Relaxed surfaces of Ti12Li8FB32 (R3m)

Miller indices refer to the conventional cell with roughly a = 6.0 Å, c = 47.1 Å. A slab's termination, or an adsorbate's site, needn't be the most stable one. Unless it was free, the lattice is the bulk crystal's, which may come from another functional.

A (1 0 -1 10) slab (96 B, 3 F, 24 Li and 36 Ti atoms), relaxed in r2SCAN with the first 74 atoms held:
159
Lattice="6.0525 0 0 0 23.5268 0 0 0 25.9511" pbc="T T F"
B 0 17.647 10.895
B 3.026 17.68 10.86
B 0 3.444 10.998
B 3.026 3.44 10.998
Ti 0 5.802 10.988
Ti 3.026 5.798 10.992
B 0 8.174 10.966
B 3.026 8.174 10.966
Li 0 19.903 11.004
Li 3.026 20.132 10.998
F 3.026 22.126 11.148
Li 1.516 1.836 11.474
Li 4.536 1.836 11.474
B 1.513 13.574 11.501
B 4.54 13.574 11.501
Ti 1.518 15.95 11.479
Ti 4.535 15.95 11.479
B 1.517 18.319 11.453
B 4.535 18.319 11.453
B 1.51 4.094 11.581
B 4.543 4.094 11.581
B 0 9.471 12.137
B 3.026 9.472 12.136
Ti 0 11.846 12.111
Ti 3.026 11.848 12.109
B 0 14.222 12.086
B 3.026 14.223 12.085
Li 1.656 21.894 12.586
Li 4.396 21.894 12.586
B 1.51 5.387 12.75
B 4.542 5.387 12.75
Ti 1.513 7.745 12.747
Ti 4.539 7.745 12.747
B 1.513 10.12 12.721
B 4.539 10.12 12.721
B 1.515 19.595 12.652
B 4.538 19.595 12.652
Li 3.026 3.779 13.226
Ti 0 17.896 13.229
Ti 3.026 17.89 13.228
B 0 20.271 13.213
Li 0 3.699 13.319
B 0 6.035 13.332
B 3.026 6.032 13.341
B 0 15.519 13.256
B 3.026 15.52 13.256
B 3.026 20.204 13.28
B 1.513 16.17 13.84
B 4.54 16.17 13.84
B 1.513 11.418 13.891
B 4.539 11.418 13.891
Ti 1.513 13.793 13.867
Ti 4.539 13.793 13.867
B 3.026 21.539 14.405
B 0 21.573 14.37
Li 3.026 0.269 14.514
Li 0 0.498 14.508
B 0 7.332 14.509
B 3.026 7.337 14.509
Ti 0 9.691 14.502
Ti 3.026 9.694 14.498
B 0 12.066 14.477
B 3.026 12.067 14.476
F 0 2.492 14.658
Li 1.51 5.729 14.985
Li 4.542 5.729 14.985
B 1.514 17.466 15.011
B 4.539 17.466 15.011
Ti 1.508 19.842 14.989
Ti 4.544 19.842 14.989
B 1.509 22.212 14.963
B 4.543 22.212 14.963
B 1.517 7.986 15.091
B 4.536 7.986 15.091
B 0 13.629 7.533
B 3.026 13.626 7.54
Li 3.026 15.898 7.458
Li 0 16.255 7.474
F 0 18.165 7.666
Ti 1.513 12.062 7.985
Ti 4.54 12.062 7.985
B 1.508 14.333 7.963
B 4.545 14.333 7.963
B 1.513 9.591 8.103
B 4.539 9.591 8.103
B 0 10.275 8.494
B 3.026 10.277 8.489
Ti 0 7.994 8.634
Ti 3.026 7.993 8.63
B 0 5.515 8.716
B 3.026 5.516 8.719
Li 0 0.097 8.924
Li 1.321 17.982 9.011
Li 4.732 17.982 9.011
B 1.511 6.202 9.102
B 4.541 6.202 9.102
B 1.512 15.687 9.12
B 4.541 15.687 9.12
Ti 1.525 3.918 9.269
Ti 4.528 3.918 9.269
B 1.528 1.584 9.351
B 4.525 1.584 9.351
B 0 2.135 9.612
B 3.026 2.141 9.683
B 0 11.607 9.729
B 3.026 11.607 9.73
B 3.026 16.38 9.672
Ti 0 13.988 9.764
Ti 3.026 13.995 9.764
B 0 16.296 9.766
Li 3.026 23.399 9.84
B 1.513 7.53 10.35
B 4.539 7.53 10.35
B 1.514 12.261 10.323
B 4.539 12.261 10.323
Ti 1.513 9.901 10.394
Ti 4.54 9.901 10.394
Ti 0 15.742 15.579
Ti 3.026 15.741 15.581
B 0 18.107 15.624
B 3.026 18.106 15.626
B 0 13.379 15.653
B 3.026 13.379 15.653
Li 1.386 2.165 15.927
Li 4.667 2.165 15.927
Ti 1.513 11.649 16.218
Ti 4.54 11.649 16.218
B 1.513 14.034 16.245
B 4.539 14.034 16.245
B 1.514 9.289 16.289
B 4.539 9.289 16.289
B 1.513 23.49 16.371
B 4.54 23.49 16.371
B 3.026 0.518 16.593
B 0 0.39 16.666
Li 0 7.704 16.725
Li 3.026 7.7 16.727
Ti 0 21.657 16.731
Ti 3.026 21.702 16.72
B 0 9.947 16.886
B 3.026 9.947 16.886
B 0 19.414 16.884
B 3.026 19.42 16.873
Ti 1.514 17.642 17.341
Ti 4.538 17.642 17.341
B 1.516 20.101 17.267
B 4.536 20.101 17.267
B 1.513 15.363 17.491
B 4.54 15.363 17.491
B 0 16.048 17.877
B 3.026 16.047 17.877
B 0 11.331 18.021
B 3.026 11.331 18.021
Ti 0 13.597 17.984
Ti 3.026 13.597 17.984
B 1.513 12.039 18.442
B 4.539 12.039 18.442
Li 1.513 9.763 18.522
Li 4.539 9.763 18.522

A (01-18) slab (96 B, 3 F, 24 Li and 36 Ti atoms), relaxed in r2SCAN with the first 53 atoms held:
159
Lattice="6.0525 0 0 0 21.0622 0 0 0 25.6616" pbc="T T F"
B 0 4.712 11.276
B 3.026 4.712 11.271
B 1.513 8.841 11.43
B 4.539 8.841 11.43
Li 0 2.393 11.55
Li 3.026 2.487 11.628
B 0 12.988 11.606
B 3.026 12.988 11.606
Ti 1.513 6.477 11.669
Ti 4.539 6.477 11.669
Ti 0 10.624 11.845
Ti 3.026 10.626 11.847
B 1.515 17.103 11.755
B 4.538 17.103 11.755
B 1.51 4.135 11.93
B 4.543 4.135 11.93
Ti 1.508 14.769 12.022
Ti 4.544 14.769 12.022
Li 0 18.754 12.05
B 0 8.261 12.084
B 3.026 8.261 12.084
B 1.514 12.409 12.261
B 4.539 12.409 12.261
Li 3.026 18.762 12.279
B 0 16.548 12.435
B 3.026 16.481 12.369
B 1.51 2.976 13.232
B 4.542 2.976 13.232
B 0 7.101 13.391
B 3.026 7.101 13.39
Li 1.51 0.744 13.593
Li 4.542 0.744 13.593
Ti 0 4.741 13.633
Ti 3.026 4.738 13.63
B 1.513 11.248 13.567
B 4.54 11.248 13.567
B 0 15.401 13.747
B 3.026 15.366 13.714
Ti 1.513 8.885 13.805
Ti 4.539 8.885 13.805
B 0 2.399 13.886
B 3.026 2.39 13.882
B 1.513 6.522 14.045
B 4.539 6.522 14.045
Ti 0 13.035 13.976
Ti 3.026 13.034 13.982
Li 1.656 17.188 14.054
Li 4.396 17.188 14.054
B 0 10.668 14.22
B 3.026 10.67 14.221
F 3.026 18.628 14.274
B 1.509 14.814 14.391
B 4.543 14.814 14.391
B 0 8.354 7.492
B 3.026 8.354 7.491
B 1.513 12.405 7.606
B 4.539 12.405 7.606
Li 0 6.05 7.663
Li 3.026 6.049 7.666
Ti 1.513 9.953 7.769
Ti 4.54 9.953 7.769
B 0 16.495 7.773
B 3.026 16.507 7.772
Li 3.026 1.082 7.936
B 1.513 7.699 7.992
B 4.539 7.699 7.992
Ti 3.026 14.047 7.954
Ti 0 14.05 7.958
B 1.503 20.467 8.05
B 4.55 20.467 8.05
B 0 11.768 8.066
B 3.026 11.768 8.068
Ti 1.505 18.137 8.113
Ti 4.548 18.137 8.113
B 1.514 15.866 8.228
B 4.538 15.866 8.228
B 0 19.918 8.293
B 3.026 19.986 8.318
Li 0 1.08 8.669
B 1.513 6.461 9.28
B 4.539 6.461 9.28
B 0 10.588 9.451
B 3.026 10.589 9.452
Li 1.524 4.215 9.641
Li 4.528 4.215 9.641
B 1.514 14.698 9.611
B 4.539 14.698 9.611
Ti 0 8.221 9.747
Ti 3.026 8.221 9.748
B 0 18.765 9.738
B 3.026 18.819 9.753
B 0 5.872 9.944
B 3.026 5.879 9.948
Ti 1.513 12.356 9.922
Ti 4.539 12.356 9.922
B 1.513 10.007 10.113
B 4.54 10.007 10.113
Ti 0 16.457 10.09
Ti 3.026 16.47 10.078
B 0 14.131 10.282
B 3.026 14.129 10.28
Li 1.376 20.623 10.272
Li 4.677 20.623 10.272
B 1.516 18.266 10.446
B 4.537 18.266 10.446
F 0 0.852 10.581
B 0 1.254 15.218
B 3.026 1.258 15.226
B 1.513 5.378 15.37
B 4.54 5.378 15.37
B 0 9.503 15.537
B 3.026 9.503 15.539
Li 3.026 19.972 15.476
Ti 1.513 3.052 15.558
Ti 4.539 3.052 15.558
Li 0 20.085 15.581
Ti 0 7.157 15.731
Ti 3.026 7.158 15.731
B 1.512 13.627 15.692
B 4.54 13.627 15.692
B 1.518 0.738 15.918
B 4.535 0.738 15.918
Ti 1.516 11.288 15.901
Ti 4.537 11.288 15.901
B 0 4.815 16.044
B 3.026 4.815 16.044
Li 3.026 15.253 15.969
B 1.514 8.924 16.203
B 4.539 8.924 16.203
B 0 12.99 16.298
Li 0 15.261 16.291
B 3.026 13.077 16.397
B 0 3.635 17.424
B 3.026 3.636 17.429
B 1.513 20.615 17.353
B 4.539 20.615 17.353
Ti 0 1.349 17.53
Ti 3.026 1.349 17.535
B 1.514 7.743 17.583
B 4.539 7.743 17.583
B 0 11.804 17.618
Ti 1.514 5.461 17.698
Ti 4.539 5.461 17.698
B 3.026 11.848 17.674
B 0 20.099 17.75
B 3.026 20.079 17.734
B 1.513 3.005 17.874
B 4.539 3.005 17.874
Ti 0 9.571 17.882
Ti 3.026 9.58 17.89
B 0 7.108 18.046
B 3.026 7.107 18.046
Li 1.318 13.69 18.034
Li 4.735 13.69 18.034
B 1.511 11.183 18.155
B 4.542 11.183 18.155
F 0 15.103 18.187
Li 1.504 18.707 18.416
Li 4.548 18.707 18.416

A (2 0 -2 11) slab (160 B, 5 F, 40 Li and 60 Ti atoms), relaxed in r2SCAN with the first 106 atoms held:
265
Lattice="6.0525 0 0 -3.0262 36.91 0 0 0 26.6886" pbc="T T F"
F 0 4.666 11.132
B 1.513 16.188 11.267
B 4.54 16.188 11.267
B 0 34.642 11.267
B 3.026 34.642 11.267
Ti 0 14.358 11.36
Ti 3.026 14.36 11.358
Ti -1.513 32.813 11.36
Ti 1.513 32.813 11.36
B 1.513 12.53 11.452
B 4.539 12.53 11.452
B 0 30.984 11.452
B 3.026 30.985 11.452
B 0 20.264 11.849
B 3.026 20.306 11.825
Ti 0 0.012 11.917
Ti 3.026 0.018 11.92
B 1.512 1.81 11.851
B 4.541 1.81 11.851
Ti 1.518 18.471 11.924
Ti 4.535 18.471 11.924
B 0 16.642 12.013
B 3.026 16.643 12.012
B -1.513 35.098 12.013
B 1.513 35.098 12.013
Li 1.37 4.033 12.444
Li 4.683 4.033 12.444
Li 1.51 7.675 12.368
Li 4.542 7.675 12.368
B 0 9.347 12.369
B 3.026 9.352 12.371
Li 3.026 26.024 12.43
Li 0 26.127 12.363
B -1.516 27.804 12.366
B 1.516 27.804 12.366
B 0 2.215 12.626
B 3.026 2.298 12.581
B -1.517 20.749 12.575
B 1.517 20.749 12.575
Li 0 22.395 12.597
Li 3.026 22.617 12.656
B 1.513 13.439 12.943
B 4.539 13.439 12.943
B 0 31.894 12.944
B 3.026 31.893 12.944
Ti 0 11.61 13.036
Ti 3.026 11.614 13.033
Ti -1.513 30.065 13.036
Ti 1.513 30.065 13.036
B 1.517 9.808 13.114
B 4.536 9.808 13.114
B 0 28.254 13.117
B 3.026 28.26 13.109
F 3.026 24.485 13.369
B 0 17.552 13.504
B 3.026 17.552 13.505
B -1.514 36.007 13.505
B 1.514 36.007 13.505
Ti 1.513 15.723 13.597
Ti 4.539 15.723 13.597
Ti 0 34.18 13.596
Ti 3.026 34.178 13.597
B 0 13.894 13.689
B 3.026 13.894 13.689
B -1.513 32.349 13.689
B 1.513 32.349 13.689
B 0 3.174 14.086
B 3.026 3.216 14.062
B -1.515 21.63 14.088
B 1.515 21.63 14.088
Ti 1.518 1.381 14.161
Ti 4.535 1.381 14.161
Ti 0 19.837 14.157
Ti 3.026 19.832 14.155
B 0 36.463 14.249
B 1.513 18.008 14.25
B 4.54 18.008 14.25
B 3.026 36.461 14.251
Li 0 9.037 14.601
B 1.516 10.714 14.603
B 4.536 10.714 14.603
Li -1.516 27.495 14.606
Li 1.516 27.495 14.606
B 0 29.172 14.608
B 3.026 29.167 14.607
Li 3.026 8.934 14.668
Li -1.656 23.852 14.682
Li 1.656 23.852 14.682
B 1.517 3.659 14.813
B 4.535 3.659 14.813
Li 0 5.305 14.835
B 0 22.118 14.819
Li 3.026 5.526 14.893
B 3.026 22.035 14.864
B 0 14.804 15.181
B 3.026 14.803 15.181
B -1.513 33.259 15.181
B 1.513 33.259 15.181
B 3.026 11.169 15.346
Ti 1.513 12.974 15.273
Ti 4.539 12.974 15.273
Ti 0 31.434 15.271
Ti 3.026 31.429 15.273
B 0 11.163 15.355
B -1.51 29.628 15.351
B 1.51 29.628 15.351
Li 1.511 5.645 6.903
Li 4.541 5.645 6.903
B 3.026 17.845 7.56
B 0 17.914 7.568
B 3.026 6.74 7.935
B 0 6.731 7.957
B 1.518 18.089 7.984
B 4.535 18.09 7.984
Li 3.026 19.895 8.147
Li 0.002 23.409 8.061
B -1.517 25.239 8.128
B 1.518 25.24 8.127
Li 0.001 20.07 8.225
B 0 25.592 8.445
B 1.514 7.168 8.452
B 4.539 7.168 8.452
B 1.513 10.654 8.549
B 4.539 10.654 8.55
B 3.026 25.538 8.515
B 0 29.146 8.534
B 3.026 29.154 8.535
Ti 0 8.962 8.599
Ti 3.026 8.962 8.598
Ti -1.518 27.487 8.598
Ti 1.518 27.488 8.598
F 0.008 21.819 8.796
B 0 11.191 9.103
B 3.026 11.19 9.106
B 0 14.722 9.102
B 3.026 14.722 9.1
B -1.512 29.677 9.097
B 1.512 29.677 9.097
B -1.513 33.193 9.095
B 1.513 33.193 9.095
Ti 1.513 13.036 9.166
Ti 4.539 13.036 9.166
Ti 0 31.505 9.167
Ti 3.026 31.503 9.168
B -1.513 18.942 9.593
B 1.513 18.941 9.594
B 0 0.315 9.697
B 3.026 0.308 9.701
B 1.513 15.251 9.703
B 4.539 15.251 9.703
Ti 0 17.069 9.711
Ti 3.026 17.08 9.717
B 0 33.741 9.667
B 3.026 33.739 9.667
Ti -1.514 35.577 9.706
Ti 1.514 35.577 9.706
Li 3.026 6.345 10.069
B 1.509 8.075 10.078
B 4.543 8.074 10.079
B 0 26.498 10.09
B 3.026 26.487 10.096
Li 0 6.197 10.169
B 1.509 0.864 10.321
B 4.544 0.864 10.32
Li 3.026 2.504 10.316
B 3.026 19.409 10.325
Li -1.386 21.135 10.267
Li 1.384 21.136 10.264
Li -1.512 24.743 10.257
Li 1.513 24.743 10.256
Li 0 2.757 10.412
B 0 19.318 10.373
B 0 12.1 10.681
B 3.026 12.101 10.681
B -1.513 30.561 10.681
B 1.513 30.561 10.681
Ti 1.513 10.284 10.844
Ti 4.54 10.284 10.844
Ti 0 28.738 10.83
Ti 3.026 28.741 10.826
B 0 8.465 10.853
B 3.026 8.458 10.856
B -1.515 26.923 10.855
B 1.515 26.923 10.855
B 0 0.446 15.753
B 3.026 0.444 15.753
Ti 0 17.077 15.792
Ti 3.026 17.075 15.795
B -1.514 18.895 15.756
B 1.514 18.895 15.756
Ti -1.514 35.541 15.799
Ti 1.514 35.541 15.799
B 1.51 15.267 15.933
B 4.543 15.267 15.933
B 0 33.72 15.944
B 3.026 33.72 15.944
F 3.026 7.622 16.062
Ti 3.026 2.705 16.342
B 0 22.984 16.322
B 3.026 22.965 16.336
Ti 0 2.717 16.35
B 1.514 4.522 16.356
B 4.539 4.522 16.356
Ti -1.509 21.15 16.368
Ti 1.508 21.15 16.368
B 1.512 0.887 16.512
B 4.54 0.887 16.512
B 0 19.332 16.514
B 3.026 19.333 16.516
Li 1.513 10.447 16.847
Li 4.54 10.447 16.847
B 0 12.123 16.886
B 3.026 12.094 16.887
Li 3.026 25.147 16.913
Li 0 25.189 16.906
Li 3.026 28.902 16.872
B -1.513 30.608 16.866
B 1.513 30.608 16.866
Li 1.678 6.723 16.984
Li 4.374 6.723 16.984
Li 0 28.833 17.028
B 0 4.917 17.127
B -1.508 23.401 17.083
B 1.508 23.401 17.083
B 3.026 4.816 17.161
Ti 3.026 14.363 17.44
B 1.514 12.659 17.526
B 4.538 12.659 17.526
Ti 0 14.337 17.484
B 1.513 16.172 17.506
B 4.54 16.172 17.506
B 0 31.166 17.486
B 3.026 31.152 17.492
Ti -1.514 32.791 17.493
Ti 1.514 32.791 17.493
B 0 34.634 17.521
B 3.026 34.636 17.519
Ti 1.515 18.393 18.031
Ti 4.537 18.393 18.031
Ti 0 36.869 18.029
Ti 3.026 36.872 18.029
B 1.515 1.798 18.076
B 4.537 1.798 18.075
B 0 16.712 18.082
B 3.026 16.71 18.082
B 0 20.226 18.095
B 3.026 20.241 18.079
B -1.513 35.183 18.083
B 1.513 35.183 18.083
F 0 27.536 18.309
B 3.026 2.337 18.647
B 0 2.35 18.641
Ti 1.508 3.992 18.554
Ti 4.544 3.992 18.554
B -1.517 20.774 18.649
B 1.517 20.774 18.649
Ti 0 22.411 18.587
Ti 3.026 22.482 18.587
B -1.515 24.313 18.711
B 1.515 24.313 18.71
Li -1.359 26.551 18.995
Li 1.359 26.551 18.994
B 0 24.637 19.051
B 3.026 24.815 19.056
Li 3.026 12.158 19.151

A (2 0 -2 11) slab (160 B, 5 F, 40 Li and 60 Ti atoms), relaxed in r2SCAN with the first 110 atoms held:
265
Lattice="6.0525 0 0 -3.0262 36.91 0 0 0 27.1763" pbc="T T F"
Ti 0 14.358 11.36
Ti 3.026 14.36 11.358
Ti -1.513 32.813 11.36
Ti 1.513 32.813 11.36
B 1.513 12.53 11.452
B 4.539 12.53 11.452
B 0 30.984 11.452
B 3.026 30.985 11.452
B 0 20.264 11.849
B 3.026 20.306 11.825
Ti 0 0.012 11.917
Ti 3.026 0.018 11.92
B 1.512 1.81 11.851
B 4.541 1.81 11.851
Ti 1.518 18.471 11.924
Ti 4.535 18.471 11.924
B 0 16.642 12.013
B 3.026 16.643 12.012
B -1.513 35.098 12.013
B 1.513 35.098 12.013
Li 1.37 4.033 12.444
Li 4.683 4.033 12.444
Li 1.51 7.675 12.368
Li 4.542 7.675 12.368
B 0 9.347 12.369
B 3.026 9.352 12.371
Li 3.026 26.024 12.43
Li 0 26.127 12.363
B -1.516 27.804 12.366
B 1.516 27.804 12.366
B 0 2.215 12.626
B 3.026 2.298 12.581
B -1.517 20.749 12.575
B 1.517 20.749 12.575
Li 0 22.395 12.597
Li 3.026 22.617 12.656
B 1.513 13.439 12.943
B 4.539 13.439 12.943
B 0 31.894 12.944
B 3.026 31.893 12.944
Ti 0 11.61 13.036
Ti 3.026 11.614 13.033
Ti -1.513 30.065 13.036
Ti 1.513 30.065 13.036
B 1.517 9.808 13.114
B 4.536 9.808 13.114
B 0 28.254 13.117
B 3.026 28.26 13.109
F 3.026 24.485 13.369
B 0 17.552 13.504
B 3.026 17.552 13.505
B -1.514 36.007 13.505
B 1.514 36.007 13.505
Ti 1.513 15.723 13.597
Ti 4.539 15.723 13.597
Ti 0 34.18 13.596
Ti 3.026 34.178 13.597
B 0 13.894 13.689
B 3.026 13.894 13.689
B -1.513 32.349 13.689
B 1.513 32.349 13.689
B 0 3.174 14.086
B 3.026 3.216 14.062
B -1.515 21.63 14.088
B 1.515 21.63 14.088
Ti 1.518 1.381 14.161
Ti 4.535 1.381 14.161
Ti 0 19.837 14.157
Ti 3.026 19.832 14.155
B 0 36.463 14.249
B 1.513 18.008 14.25
B 4.54 18.008 14.25
B 3.026 36.461 14.251
Li 0 9.037 14.601
B 1.516 10.714 14.603
B 4.536 10.714 14.603
Li -1.516 27.495 14.606
Li 1.516 27.495 14.606
B 0 29.172 14.608
B 3.026 29.167 14.607
Li 3.026 8.934 14.668
Li -1.656 23.852 14.682
Li 1.656 23.852 14.682
B 1.517 3.659 14.813
B 4.535 3.659 14.813
Li 0 5.305 14.835
B 0 22.118 14.819
Li 3.026 5.526 14.893
B 3.026 22.035 14.864
B 0 14.804 15.181
B 3.026 14.803 15.181
B -1.513 33.259 15.181
B 1.513 33.259 15.181
B 3.026 11.169 15.346
Ti 1.513 12.974 15.273
Ti 4.539 12.974 15.273
Ti 0 31.434 15.271
Ti 3.026 31.429 15.273
B 0 11.163 15.355
B -1.51 29.628 15.351
B 1.51 29.628 15.351
F 3.026 7.395 15.606
B 0 0.461 15.742
B 3.026 0.462 15.742
B -1.514 18.917 15.742
B 1.514 18.917 15.742
Ti 0 17.09 15.833
Ti 3.026 17.087 15.835
Ti -1.513 35.542 15.835
Ti 1.513 35.542 15.835
Li 3.026 23.955 7.081
B 3.026 17.846 7.557
B 0 17.928 7.568
Li 0 23.428 7.931
B 1.518 18.092 7.983
B 4.534 18.092 7.983
B -1.497 25.167 8.015
B 1.497 25.167 8.015
Li 3.026 19.888 8.157
Li 0 20.099 8.229
B 3.026 25.625 8.419
B 1.511 10.66 8.546
B 4.541 10.66 8.546
B 0 25.61 8.495
B 3.026 29.112 8.547
Ti 0 9.005 8.638
Ti 3.026 9.024 8.64
Ti -1.501 27.424 8.602
Ti 1.501 27.424 8.602
B 0 29.109 8.553
F 0 21.849 8.814
B 0 11.193 9.12
B 3.026 11.196 9.119
B 0 14.716 9.099
B 3.026 14.716 9.097
B -1.515 29.65 9.104
B 1.515 29.65 9.104
B -1.513 33.179 9.087
B 1.513 33.179 9.087
Ti 1.513 13.031 9.163
Ti 4.539 13.031 9.163
Ti 0 31.492 9.158
Ti 3.026 31.49 9.159
B -1.512 18.942 9.595
B 1.512 18.942 9.595
B 0 0.312 9.697
B 3.026 0.306 9.699
B 1.513 15.25 9.697
B 4.539 15.25 9.697
Ti 0 17.069 9.707
Ti 3.026 17.081 9.713
B 0 33.726 9.662
B 3.026 33.725 9.661
Ti -1.514 35.574 9.701
Ti 1.514 35.574 9.701
Li 3.026 6.443 9.879
Li 0 6.257 10.125
B 1.511 8.099 10.062
B 4.541 8.099 10.062
B 0 26.528 10.104
B 3.026 26.514 10.074
Li -1.507 24.777 10.155
Li 1.507 24.777 10.155
B 1.509 0.86 10.32
B 4.544 0.86 10.32
Li 3.026 2.491 10.326
B 3.026 19.409 10.328
Li -1.38 21.15 10.252
Li 1.38 21.15 10.252
Li 0 2.736 10.388
B 0 19.32 10.373
B 0 12.1 10.683
B 3.026 12.1 10.683
B -1.513 30.56 10.677
B 1.513 30.56 10.677
F 0 4.619 10.849
B 0 8.458 10.839
B 3.026 8.452 10.848
Ti 1.513 10.274 10.841
Ti 4.54 10.274 10.841
Ti 0 28.746 10.84
Ti 3.026 28.746 10.833
B -1.518 26.922 10.859
B 1.518 26.922 10.859
B 0 34.639 11.244
B 3.026 34.638 11.243
B 1.513 16.17 11.26
B 4.539 16.17 11.26
B 1.513 15.267 15.948
B 4.539 15.267 15.948
B 0 33.729 15.938
B 3.026 33.727 15.94
Ti 0 2.724 16.348
Ti 3.026 2.715 16.341
B 0 22.999 16.309
B 3.026 22.985 16.322
B 1.513 4.516 16.352
B 4.539 4.516 16.352
Ti -1.507 21.166 16.366
Ti 1.507 21.166 16.366
B 1.512 0.896 16.512
B 4.54 0.896 16.512
B 0 19.351 16.515
B 3.026 19.351 16.516
Li 1.67 6.721 16.818
Li 4.382 6.721 16.818
Li 0 25.181 16.784
Li 3.026 28.782 16.793
B -1.511 30.516 16.85
B 1.511 30.516 16.85
Li 1.507 10.49 16.879
Li 4.545 10.49 16.879
B 3.026 12.147 16.876
B 0 12.152 16.877
Li 3.026 25.226 16.891
Li 0 28.753 16.9
B 0 4.932 17.114
B -1.512 23.429 17.061
B 1.512 23.429 17.061
B 3.026 4.829 17.156
B 1.513 12.703 17.495
B 4.539 12.703 17.495
Ti 0 14.342 17.492
Ti 3.026 14.341 17.493
B 1.513 16.184 17.533
B 4.54 16.184 17.533
Ti -1.512 32.813 17.495
Ti 1.512 32.813 17.495
B 0 34.647 17.505
B 3.026 34.652 17.501
B 3.026 30.901 17.621
B 0 30.968 17.581
Ti 1.515 18.422 18.038
Ti 4.538 18.422 18.038
Ti 0 36.874 18.033
Ti 3.026 36.877 18.032
B 1.516 1.811 18.071
B 4.537 1.811 18.071
B 0 16.734 18.105
B 3.026 16.733 18.106
B 0 20.271 18.091
B 3.026 20.275 18.081
B -1.513 35.19 18.095
B 1.513 35.19 18.095
Ti 1.507 4.008 18.549
Ti 4.546 4.008 18.549
B 3.026 2.35 18.646
B 0 2.364 18.637
B -1.516 20.823 18.644
B 1.516 20.823 18.644
Ti 0 22.482 18.576
Ti 3.026 22.521 18.573
B -1.521 24.38 18.67
B 1.521 24.38 18.67
B 0 24.757 18.957
B 3.026 24.873 19.04
Li -1.357 26.632 19.025
Li 1.357 26.632 19.025
F 0 28.107 18.982
Li -1.351 29.737 19.031
Li 1.351 29.737 19.031
B 3.026 31.719 19.236
B 0 31.768 19.198
B -1.512 31.911 19.633
B 1.512 31.911 19.633

A (10-14) slab (96 B, 3 F, 24 Li and 36 Ti atoms), relaxed in r2SCAN with the first 79 atoms held:
159
Lattice="6.0525 0 0 0 17.2362 0 0 0 30.0353" pbc="T T F"
Li 1.37 0.478 11.744
Li 4.683 0.478 11.744
B 0 15.889 11.689
B 3.026 15.977 11.655
B 1.513 9.032 11.863
B 4.539 9.032 11.863
Ti 0 10.857 12.009
Ti 3.026 10.86 12.008
Li 1.51 4.1 12.141
Li 4.542 4.1 12.141
B 1.513 12.683 12.155
B 4.54 12.683 12.155
B 0 5.758 12.36
B 3.026 5.762 12.362
B 0 13.036 12.954
B 3.026 13.038 12.952
Ti 1.518 14.862 13.103
Ti 4.535 14.862 13.103
B 1.517 6.118 13.158
B 4.536 6.118 13.158
B 3.026 16.694 13.243
Ti 0 7.915 13.314
Ti 3.026 7.919 13.312
B 0 16.649 13.261
B 1.513 9.74 13.46
B 4.539 9.74 13.46
B 1.517 17.036 14.044
B 4.535 17.036 14.044
Li 0 1.43 14.279
B 0 10.094 14.259
B 3.026 10.095 14.259
Li 3.026 1.641 14.366
Ti 1.513 11.92 14.405
Ti 4.539 11.92 14.405
Li 0 5.16 14.532
B 0 13.745 14.55
Li 3.026 5.05 14.585
B 3.026 13.745 14.551
B 1.516 6.823 14.752
B 4.536 6.823 14.752
F 3.026 3.402 15.316
B 1.513 14.101 15.349
B 4.54 14.101 15.349
B 3.026 7.178 15.548
Ti 0 15.927 15.494
Ti 3.026 15.921 15.491
B 0 7.171 15.556
B 1.515 0.477 15.659
B 4.538 0.477 15.659
Ti 1.513 8.977 15.71
Ti 4.539 8.977 15.71
B 0 10.803 15.856
B 3.026 10.802 15.856
B 0 0.866 16.446
B 3.026 0.778 16.48
Li 1.656 2.603 16.535
Li 4.396 2.603 16.535
B 1.513 11.157 16.654
B 4.539 11.157 16.654
Ti 0 12.985 16.799
Ti 3.026 12.982 16.8
Li 1.516 6.225 16.933
Li 4.536 6.225 16.933
B 1.514 14.808 16.946
B 4.539 14.808 16.946
B 0 7.887 17.153
B 3.026 7.883 17.151
B 0 15.163 17.744
B 3.026 15.162 17.745
B 1.51 8.243 17.949
B 4.543 8.243 17.949
Ti 1.508 16.987 17.894
Ti 4.544 16.987 17.894
B 0 1.584 18.034
B 3.026 1.539 18.052
Ti 0 10.044 18.104
Ti 3.026 10.04 18.106
B 1.513 11.866 18.251
B 4.54 11.866 18.251
Li 1.511 2.768 6.488
Li 4.541 2.768 6.488
B 0 3.744 7.644
B 3.026 3.75 7.631
B 1.513 4.114 8.191
B 4.539 4.114 8.191
Ti 0 5.877 8.566
Ti 3.026 5.873 8.568
B 1.514 7.557 8.743
B 4.539 7.557 8.743
B 3.026 14.793 8.699
B 0 14.874 8.717
B 1.518 14.992 9.151
B 4.535 14.992 9.151
B 0 8.016 9.362
B 3.026 8.015 9.365
Li 3.026 16.755 9.535
Li 0 16.956 9.633
Li 3.026 3.092 9.696
Ti 1.513 9.837 9.662
Ti 4.539 9.837 9.662
Li 0 2.974 9.761
B 0 11.521 9.813
B 3.026 11.523 9.811
B 1.509 4.801 9.922
B 4.543 4.801 9.922
F 0 1.348 10.535
B 1.513 11.959 10.481
B 4.539 11.959 10.481
B 0 5.088 10.739
B 3.026 5.078 10.745
Ti 0 13.757 10.732
Ti 3.026 13.77 10.74
B 1.511 15.622 10.856
B 4.542 15.622 10.856
Ti 1.513 6.891 10.966
Ti 4.539 6.891 10.966
B 0 8.713 11.039
B 3.026 8.714 11.04
B 1.512 1.926 18.831
B 4.54 1.926 18.831
Li 0 3.637 19.136
Li 3.026 3.554 19.103
B 0 12.22 19.071
B 3.026 12.219 19.07
Ti 1.514 14.045 19.16
Ti 4.538 14.045 19.16
Li 3.026 7.339 19.358
B 0 15.849 19.35
B 3.026 15.852 19.35
Li 0 7.204 19.541
B 1.512 9.016 19.58
B 4.54 9.016 19.58
Ti 0 0.779 20.23
Ti 3.026 0.792 20.243
B 1.514 16.187 20.16
B 4.539 16.187 20.16
B 0 9.486 20.27
B 3.026 9.474 20.273
B 1.514 2.575 20.482
B 4.538 2.575 20.482
Ti 1.514 11.098 20.482
Ti 4.539 11.098 20.482
F 0 5.688 20.628
B 0 12.925 20.745
B 3.026 12.925 20.745
B 0 2.756 21.322
B 3.026 2.87 21.302
Li 1.321 4.68 21.409
Li 4.732 4.68 21.409
B 1.514 13.398 21.377
B 4.539 13.398 21.377
Ti 0 15.07 21.548
Ti 3.026 15.072 21.547
B 1.511 16.886 21.825
B 4.541 16.886 21.825
B 0 0.105 22.463
B 3.026 0.124 22.458
Ti 1.517 1.758 22.593
Ti 4.535 1.758 22.593
